Relaxed structures: amorphous As25Te51Se24

A learned potential made each cell by melting and quenching, and set its density. DFT then relaxed only the atoms.

A cell of the glass (As20Se19Te41), relaxed in r2SCAN-D3:
80
Lattice="13.8337 0 0 0 13.8337 0 0 0 13.8337" pbc="T T T"
Te 8.457 0.635 0.106
Se 3.164 10.186 0.267
Te 12.377 6.626 0.67
Se 6.582 11.001 1.008
Te 0.265 2.804 1.077
Se 5.525 7.209 1.151
Te 9.008 10.067 1.184
Te 10.981 2.052 1.496
Te 12.385 12.739 1.458
Te 1.012 0.157 1.595
As 2.654 4.118 1.949
Se 11.818 8.789 2
Te 9.559 4.322 2.053
Te 6.891 1.15 2.436
Te 5.477 4.992 2.493
Se 1.226 5.785 3.055
As 2.673 7.736 3.242
Se 3.835 11.427 3.196
As 8.362 7.543 3.285
Te 3.143 2.101 3.628
As 1.485 11.136 3.724
Te 7.123 12.554 3.693
Se 10.701 8.051 3.92
Se 6.994 9.26 4.089
As 10.014 1.085 4.194
As 11.933 4.563 4.796
Se 1.406 8.931 4.849
Se 11.227 11.569 4.838
Se 5.327 2.709 4.904
Te 4.512 6.607 4.876
Te 12.318 0.137 5.085
Se 9.813 3.234 5.187
As 4.175 12.72 5.168
Se 8.235 6.2 5.4
Te 13.72 2.913 5.548
Se 1.735 12.524 5.657
As 2.697 4.827 5.793
Te 8.214 13.679 6.095
As 9.696 11.578 6.632
Te 12.025 6.44 6.663
As 7.323 7.963 6.701
Te 5.141 10.869 6.839
As 4.378 3.443 7.022
Se 2.896 1.549 7.393
Te 2.236 6.501 7.741
Te 13.399 9.703 7.953
Te 7.914 4.194 8.22
Te 9.574 8.823 8.163
As 13.752 5.591 8.524
Te 6.232 6.35 8.542
As 3.505 11.826 8.634
Te 13.749 2.055 8.663
Te 13.306 12.346 8.738
Te 10.595 12.906 8.873
Te 11.104 3.192 9.055
Te 4.406 0.445 9.162
Se 7.657 10.111 9.439
Te 13.649 7.773 10.017
Te 7.65 0.451 10.195
Te 6.932 3.04 10.586
Te 9.741 7.244 10.621
Te 4.631 10.585 10.637
Te 0.703 1.237 11.237
Te 2.524 3.25 11.457
As 7.915 8.901 11.536
As 9.985 0.187 11.563
Se 4.055 6.578 11.629
Te 10.768 2.675 11.679
Te 0.604 5.177 12.109
Se 11.546 9.886 12.095
As 3.001 11.82 12.332
As 9.332 10.721 12.471
Te 12.765 12.113 12.528
As 6.076 6.022 12.933
As 6.766 12.561 12.983
As 2.496 6.447 13.439
Te 9.936 5.897 13.482
Te 1.143 8.74 13.546
Te 4.465 13.683 13.48
Se 5.777 3.841 13.816

A cell of the glass (As20Se19Te40), relaxed in r2SCAN-D3:
79
Lattice="13.7689 0 0 0 13.7689 0 0 0 13.7689" pbc="T T T"
Te 11.486 8.014 0.088
As 3.427 10.588 0.402
As 3.679 5.798 0.735
Se 7.065 1.196 0.798
As 11.052 10.499 0.95
Se 5.214 4.028 0.993
As 9.429 0.654 1.122
Te 0.033 7.287 1.467
Se 10.83 4.213 1.593
As 8.435 4.356 1.595
Te 5.107 8.014 1.688
Te 2.209 0.633 1.805
As 5.753 13.213 1.798
Se 8.421 6.745 2.049
Te 13.521 10.886 2.051
As 7.583 11.491 2.169
Te 13.402 13.74 2.399
Se 3.111 11.159 2.737
Se 2.569 5.287 2.83
Se 9.209 13.043 3.041
As 6.402 6.494 3.354
Te 3.01 8.625 3.434
As 10.945 2.803 3.538
As 13.341 3.515 3.533
Te 12.782 6.138 3.801
Te 10.713 8.991 4.092
Te 3.629 3.398 4.354
Te 6.5 10.684 4.41
Te 12.405 10.966 4.947
Te 7.379 3.528 5.019
As 7.277 8.216 4.989
Te 5.317 0.516 5.493
Te 10.003 4.206 5.606
Te 0.512 8.731 5.734
Se 12.353 0.885 6.127
Te 13.664 3.087 6.13
Te 4.572 5.473 6.08
Se 2.725 11.865 6.078
Se 8.916 0.088 6.656
Te 1.889 6.134 6.693
Te 10.127 7.955 6.721
Se 5.616 8.204 6.677
As 7.119 1.695 7.011
As 4.873 12.257 7.153
As 2.093 9.989 7.462
As 10.565 1.521 7.655
Te 10.399 10.372 7.973
Te 2.002 0.806 8.055
Se 0.481 11.354 8.694
Te 6.931 9.691 8.951
Te 12.674 6.314 9.116
As 1.336 7.305 9.139
Te 5.13 3.313 9.158
Se 8.411 6.386 9.165
As 3.799 13.061 9.261
Te 2.294 3.106 9.491
Te 8.568 3.838 9.466
Te 12.69 3.526 9.587
Te 11.585 0.048 9.698
Te 12.498 9.785 9.686
As 4.737 6.653 10.031
Te 4.441 9.307 10.234
Te 5.547 0.837 10.381
Se 2.493 6.033 10.834
Te 9.911 7.472 11.018
Se 7.878 10.99 11.017
Te 9.568 1.046 11.314
Te 1.506 8.619 12.09
Se 5.819 6.433 12.153
Te 12.197 3.502 12.323
As 6.121 4.053 12.453
Te 8.307 9.077 12.628
Se 11.44 11.96 12.845
Te 2.199 1.506 12.933
Se 8.479 4.192 12.957
Te 1.099 11.235 13.008
As 9.189 12.791 13.005
Te 0.851 3.846 13.504
Se 5.008 12.251 13.457

A cell of the glass (As20Se19Te41), relaxed in r2SCAN-D3:
80
Lattice="13.8337 0 0 0 13.8337 0 0 0 13.8337" pbc="T T T"
Te 7.158 1.374 0.024
Se 6.924 5.306 0.044
Te 2.632 1.446 0.35
As 5.497 3.408 0.559
Te 11.953 1.969 1.123
Te 12.459 10.277 1.224
Se 5.452 11.669 1.189
Se 0.223 5.172 1.836
As 8.35 5.11 2.018
Te 1.611 13.263 2.022
Se 8.815 12.365 2.057
Te 0.768 8.923 2.319
As 11.782 5.362 2.55
As 8.025 1.33 2.585
Te 10.424 8.881 2.59
Te 6.828 7.091 2.829
As 6.806 11.884 3.215
Se 11.221 3.103 3.3
Se 7.073 3.524 3.326
Te 3.606 4.831 3.356
Se 6.196 0.373 3.769
Se 2.758 0.984 3.751
As 0.674 2.2 3.867
As 1.112 4.684 4.039
Te 3.449 7.46 4.302
Te 3.682 10.695 4.263
Te 0.908 10.988 4.297
As 11.966 8.472 4.66
Se 11.759 6.068 4.854
Se 11.236 12.534 4.989
Se 7.849 7.705 5.103
Te 9.473 0.27 5.887
As 0.672 2.072 6.309
Te 4.64 2.628 6.416
As 7.216 5.836 6.488
Te 4.441 12.165 6.467
Te 1.02 13.247 6.516
Se 12.179 2.535 6.642
Se 9.36 4.681 6.755
As 4.092 6.681 6.839
Te 10.469 9.023 6.777
Te 2.691 4.485 7.143
As 12.341 12.683 7.146
Se 8.089 12.632 7.419
Te 5.725 9.816 7.618
Te 13.463 6.03 7.777
Te 12.776 10.107 7.808
Te 8.422 2.908 8.331
Te 4.051 1.013 8.55
Te 7.376 7.336 8.632
Se 2.677 7.531 8.592
As 12.245 3.819 8.664
Te 2.225 11.382 8.973
As 9.814 12.372 9.119
As 0.431 2.656 9.488
As 3.931 9.399 9.46
Se 12.924 0.683 9.904
Se 8.838 10.322 9.933
Te 5.699 5.543 10.232
Te 13.703 6.774 10.439
Te 5.95 1.115 10.598
Te 10.93 6.61 10.62
Te 8.099 4.262 10.699
Te 9.206 0.19 11.086
Te 0.512 10.799 11.054
Te 5.464 12.14 11.454
Se 0.228 3.301 11.815
Te 5.702 9.188 11.798
As 10.197 9.936 11.864
As 2.133 0.148 11.987
Te 4.316 3.467 12.001
As 13.62 0.953 12.22
Te 10.955 12.421 12.514
Te 2.647 5.879 12.598
Se 1.853 11.81 13.013
Te 10.987 6.028 13.306
Te 10.163 3.331 13.392
Te 8.147 9.457 13.527
Te 3.751 8.141 13.608
As 7.342 12.163 13.652

A cell of the glass (As20Se19Te41), relaxed in r2SCAN-D3:
80
Lattice="13.8337 0 0 0 13.8337 0 0 0 13.8337" pbc="T T T"
Te 9.724 5.621 0.375
As 13.101 11.38 0.363
Te 3.101 11.982 0.364
Te 4.602 8.511 0.561
Te 2.145 3.309 0.901
As 13.831 13.679 0.901
Te 7.039 5.404 1.053
Te 6.717 13.309 1.307
Se 9.114 9.568 1.408
Te 11.922 1.598 1.584
Te 0.67 5.544 1.628
As 11.289 8.731 1.87
Se 10.021 0.081 2.457
Te 2.811 13.652 2.518
Se 7.022 3.377 2.637
Se 12.432 10.753 2.568
As 6.156 8.349 2.692
Se 3.941 5.64 3.006
Te 2.149 8.99 3.089
Se 6.299 10.649 3.42
As 8.707 10.791 3.448
Te 5.403 0.271 3.551
Te 10.382 5.629 3.832
As 13.754 4.334 4.206
As 4.273 7.724 4.205
As 5.518 4.314 4.312
As 11.202 8.073 4.331
As 2.12 3.033 4.439
As 10.459 0.531 4.793
Te 0.288 1.151 4.897
Te 2.098 11.108 4.882
Se 9.091 9.006 5.037
Se 6.801 6.107 5.21
Se 0.558 6.446 5.18
Se 8.249 0.057 5.666
Te 11.794 12.187 5.731
Se 12.837 2.872 6.292
Te 3.973 13.74 6.541
Te 10.197 4.813 6.61
Se 2.639 3.597 6.77
As 4.758 2.433 6.979
Te 1.751 9.304 7.038
Te 6.147 9.066 7.315
Se 8.58 1.372 7.546
Te 1.367 13.346 7.505
As 4.419 7.159 7.65
Te 6.468 5.325 7.739
Te 13.787 6.051 7.661
Te 10.022 11.479 7.68
Te 12.176 8.23 7.906
Te 9.532 7.028 8.017
As 4.709 10.864 8.55
Te 1.431 11.111 9.148
Se 6.704 12.171 9.122
Te 10.214 13.763 9.148
Te 4.853 1.97 9.614
Se 3.657 7.556 9.93
Te 12.714 3.574 10.094
Te 2.107 3.299 10.156
Te 9.658 3.565 10.203
Te 6.442 3.938 10.613
As 4.468 9.639 10.732
As 13.159 9.081 10.909
As 6.849 9.017 11.05
Se 12.816 12.629 11.203
Te 9.39 6.059 11.411
As 6.14 12.581 11.419
Te 0.333 6.715 11.547
Se 7.837 0.41 11.837
Te 10.71 9.501 11.762
Te 2.646 13.786 12.157
As 0.071 0.642 12.396
Te 3.066 4.533 12.4
Se 7.405 10.83 12.508
Se 6.199 7.372 12.715
Te 12.621 4.323 12.779
As 11.123 11.936 12.797
Te 10.66 2.085 12.946
Te 0.773 8.95 13.185
Te 6.672 1.825 13.637

A cell of the glass (As20Se20Te41), relaxed in r2SCAN-D3:
81
Lattice="13.8893 0 0 0 13.8893 0 0 0 13.8893" pbc="T T T"
As 9.335 5.369 0.135
Te 9.9 11.794 0.189
Te 12.881 5.521 0.295
Te 9.082 8.05 0.396
Te 12.566 1.497 1.006
Se 7.095 4.899 1.02
Te 12.573 8.2 1.139
Te 5.29 9.521 1.052
Se 2.669 7.176 1.551
Te 8.886 1.221 2.042
Te 2.044 3.009 1.972
Te 7.064 13.019 2.094
As 0.475 13.869 2.2
Te 4.808 2.405 2.273
Te 13.164 11.532 2.293
Te 10.338 4.434 2.452
As 7.86 3.508 2.892
As 1.421 5.815 3.162
As 4.133 7.642 3.371
Te 12.098 7.797 3.827
As 3.521 13.195 3.79
Te 7.076 8.685 4.143
Se 9.18 10.155 4.254
Te 1.079 2.881 4.53
Te 2.71 9.594 4.517
As -0.001 0.462 4.618
Se 4.722 1.261 4.562
Se 3.356 5.635 4.57
Se 11.906 11.87 4.559
Se 0.549 7.534 4.794
Te 5.007 11.275 4.81
Te 8.356 6.341 4.853
Te 10.43 1.944 5.227
Se 1.811 13.045 5.486
Se 7.619 13.298 5.64
Se 6.162 3.688 6.045
As 9.145 11.483 6.247
Te 12.95 10.464 6.453
As 8.646 1.111 6.997
Se 7.227 5.587 7.005
Te 12.206 3.039 7.146
As 4.092 3.422 7.302
As 2.674 7.806 7.639
As 7.571 10.21 7.714
Se 3.662 11.395 7.759
As 13.091 6.809 8.076
Te 4.918 1.138 8.336
Te 0.895 4.759 8.296
Te 13.054 12.458 8.344
Se 9.449 8.968 8.558
Se 0.684 8.593 8.804
Se 4.157 9.352 8.787
Te 9.906 13.442 8.832
As 9.903 5.488 8.861
As 10.442 3.079 9.065
Se 4.677 4.792 9.192
Te 7.472 12.249 9.39
As 2.75 6.169 9.534
Te 1.812 12.236 9.5
Te 2.522 1.087 9.714
Te 11.771 6.652 10.334
Te 7.636 1.911 10.726
Te 8.021 5.782 10.657
Se 13.203 1.091 10.801
As 8.969 8.292 10.92
As 11.905 3.153 11.068
Se 6.761 9.219 11.391
Te 10.441 11.046 11.419
Te 12.798 9.776 11.897
Te 1.989 3.479 12.188
Te 4.328 12.263 12.186
Te 1.044 6.054 12.303
Te 9.881 2.213 12.509
Te 5.766 1.688 12.67
As 12.249 13.822 12.753
Te 0.477 12.137 13.031
Se 3.597 9.975 13.076
Te 4.542 4.152 13.201
As 6.609 7.812 13.37
Se 7.425 12.384 13.526
Te 2.843 13.85 13.869

A cell of the glass (As20Se19Te41), relaxed in r2SCAN-D3:
80
Lattice="13.8337 0 0 0 13.8337 0 0 0 13.8337" pbc="T T T"
Te 9.963 1.536 0.388
As 0.314 9.01 0.52
As 9.599 5.651 0.628
Se 2.526 9.921 0.618
Se 11.982 6.055 0.884
Te 12.72 11.207 0.977
As 4.129 5.686 1.093
As 1.849 12.15 1.325
Se 1.803 5.017 1.387
Se 13.832 1.866 1.514
As 2.299 2.656 1.657
Te 7.388 8.044 1.674
Te 10.481 9.685 1.706
Te 4.142 13.345 1.769
Te 9.3 3.596 2.212
Te 10.775 0.02 2.544
Te 5.405 3.903 2.541
As 11.714 7.549 2.794
Se 0.148 8.205 2.824
Se 8.588 12.582 3.032
Te 5.741 9.856 3.083
Se 7.035 0.556 3.226
Te 7.763 6.279 3.731
As 1.668 11.419 3.682
Te 2.106 2.435 4.283
Te 4.009 12.412 4.433
Te 13.067 4.229 4.582
Te 0.331 13.392 4.698
Te 4.012 4.417 4.86
Se 6.404 1.045 5.431
Te 11.997 11.864 5.456
Se 10.969 5.349 5.645
Te 8.718 8.137 5.589
As 6.499 9.541 5.591
Te 7.535 3.335 5.912
Te 1.191 5.774 5.919
Te 2.499 8.887 6.188
Se 12.261 8.226 6.443
Te 4.96 7.616 6.591
Te 10.563 1.028 6.723
Se 3.626 11.084 7.178
Se 13.827 1.95 7.267
Te 13.417 10.398 7.323
Te 9.022 11.922 7.552
As 11.856 4.839 7.818
As 13.532 6.692 7.824
Te 2.37 1.318 7.996
Te 8.852 2.725 8.221
As 12.355 0.542 8.578
Te 6.93 5.503 8.615
Se 5.841 13.449 8.648
Te 8.876 9.421 8.698
Te 2.101 12.5 8.715
Te 4.182 4.825 8.982
Se 10.331 6.206 9.127
As 8.082 13.317 9.595
As 11.36 9.225 9.768
Te 1.117 4.472 10.208
Te 3.894 8.982 10.251
Te 11.213 2.047 10.439
Se 11.656 11.521 10.445
As 4.722 0.635 10.521
Te 0.973 8.981 10.608
Te 6.64 7.455 10.656
As 4.165 6.547 11.045
As 7.759 11.321 11.045
Se 0.866 0.562 11.335
Se 6.723 1.703 11.326
As 11.31 5.84 11.307
Se 4.36 12.501 11.979
As 1.66 2.67 12.144
Te 0.848 6.694 12.059
Te 10.63 8.289 12.106
Se 9.502 4.526 12.345
As 12.502 0.86 12.429
Te 9.985 11.783 12.361
Te 5.031 4.401 12.849
As 13.271 3.033 13.31
Te 6.505 12.262 13.265
Te 6.013 1.856 13.76
